Relaxed structures from a DFT study of the aqueous oxidation of the Ge-Si bond of Ge(SiH3)(OH)2-SiH3 (a cluster model of SiGe) by H2O2 with H3O⁺; 3 further explicit waters, its parts already together, multistep oxidation

They can include metastable forms and fragments. Learned potentials proposed many of the starting structures.

The reactants' complex (1 Ge, 19 H, 8 O and 2 Si atoms, charge +1, singlet), relaxed in B3LYP-D4 in a continuum of water:
30
pbc="F F F"
O -2.086 0.806 -0.474
Ge -1.856 -0.892 0.219
O -0.107 -1.297 -0.113
Si -3.076 -2.473 -1.12
Si -2.199 -0.597 2.581
O 0.148 2.49 1.257
O -0.104 2.51 -0.159
O 1.861 1.605 -1.588
O 0.836 -0.516 -2.478
O 1.53 0.183 1.51
O 3.779 0.832 0.04
H -2.282 0.803 -1.425
H 0.507 -0.813 0.494
H -4.529 -2.2 -0.997
H -2.644 -2.327 -2.532
H -2.77 -3.838 -0.628
H -2.049 -1.917 3.24
H -3.571 -0.076 2.798
H -1.197 0.356 3.112
H 0.665 1.648 1.387
H -0.881 1.875 -0.275
H 1.123 1.982 -0.993
H 1.477 0.719 -2
H 2.631 1.345 -0.992
H 0.469 -0.905 -1.634
H 1.483 -1.158 -2.812
H 1.692 -0.134 2.412
H 2.416 0.333 1.106
H 4.357 0.133 -0.309
H 4.377 1.523 0.371

The products' complex (1 Ge, 19 H, 8 O and 2 Si atoms, charge +1, singlet), relaxed in B3LYP-D4 in a continuum of water:
30
pbc="F F F"
O -1.235 0.903 1.779
Ge -1.587 -0.756 1.105
O -0.425 -1.903 1.811
Si -3.857 -1.492 1.314
Si -1.606 0.473 -1.838
O 1.257 1.544 1.456
O -1.035 -0.467 -0.592
O 1.493 2.584 -0.834
O 1.493 -1.455 -1.169
O 2.145 -0.878 1.371
O 2.46 0.728 -2.523
H -1.565 1.028 2.685
H 0.508 -1.588 1.767
H -4.188 -1.5 2.756
H -3.933 -2.846 0.722
H -4.686 -0.521 0.567
H -1.653 1.899 -1.437
H -2.972 0.031 -2.214
H -0.681 0.29 -2.976
H 0.268 1.366 1.609
H 0.55 -1.231 -0.995
H 1.89 1.931 -1.475
H 2.086 3.351 -0.832
H 1.366 1.979 0.514
H 2.114 -1.175 0.425
H 1.494 -2.352 -1.537
H 1.696 0.625 1.434
H 3.005 -1.143 1.732
H 3.429 0.691 -2.525
H 2.17 -0.117 -2.101

An intermediate (1 Ge, 19 H, 8 O and 2 Si atoms, charge +1, singlet), relaxed in B3LYP-D4 in a continuum of water:
30
pbc="F F F"
O -0.7 -1.739 0.612
Ge 1.141 -1.401 1.385
O 1.094 0.603 0.916
Si 0.237 -0.929 3.667
Si 3.096 -0.278 -2.427
O 2.365 0.905 -1.451
O 1.747 1.884 -2.329
O -0.847 -1.457 -1.96
O -2.841 -0.389 1.51
O -0.811 1.279 -1.972
O -1.286 1.692 0.678
H -1.499 -1.26 0.967
H 0.196 1.059 0.882
H 1.333 -0.375 4.513
H -0.896 0.04 3.722
H -0.223 -2.186 4.326
H 4.067 0.375 -3.331
H 3.753 -1.151 -1.433
H 2.056 -0.995 -3.198
H -0.737 -1.673 -0.403
H 0.769 1.683 -2.209
H -1.48 2.554 1.076
H -0.827 -0.473 -2.062
H -0.068 -1.784 -2.435
H -3.059 -0.471 2.453
H -3.664 -0.587 1.033
H -1.428 1.739 -2.561
H -1.078 1.517 -1.049
H 1.537 0.768 0.043
H -1.949 1.053 1.036

An intermediate (1 Ge, 19 H, 8 O and 2 Si atoms, charge +1, singlet), relaxed in B3LYP-D4 in a continuum of water:
30
pbc="F F F"
O 1.148 -0.668 0.488
Ge 0.478 0.79 -0.559
O -1.165 1.09 0.362
Si 1.844 2.612 0.258
Si 0.106 0.244 -2.917
O -0.285 -1.585 -2.604
O -1.671 -1.875 -2.292
O 1.233 -0.341 3.086
O 0.83 -2.915 -0.59
O -0.928 1.369 2.879
O -2.938 -0.611 -0.249
H 1.002 -1.641 0.147
H -1.1 1.232 1.384
H 1.158 3.891 -0.041
H 2.042 2.455 1.719
H 3.146 2.546 -0.449
H -1.263 0.383 -3.498
H 1.331 -0.323 -3.557
H 0.499 1.723 -3.131
H -0.138 0.814 3.081
H -2.115 -1.811 -3.156
H -1.913 0.4 0.158
H 1.115 -1.134 3.636
H 2.078 0.047 3.368
H 0.422 -2.522 -1.414
H 0.143 -3.474 -0.195
H -3.066 -1.271 0.45
H -0.684 2.274 3.132
H -2.495 -1.093 -0.991
H 1.185 -0.602 1.495
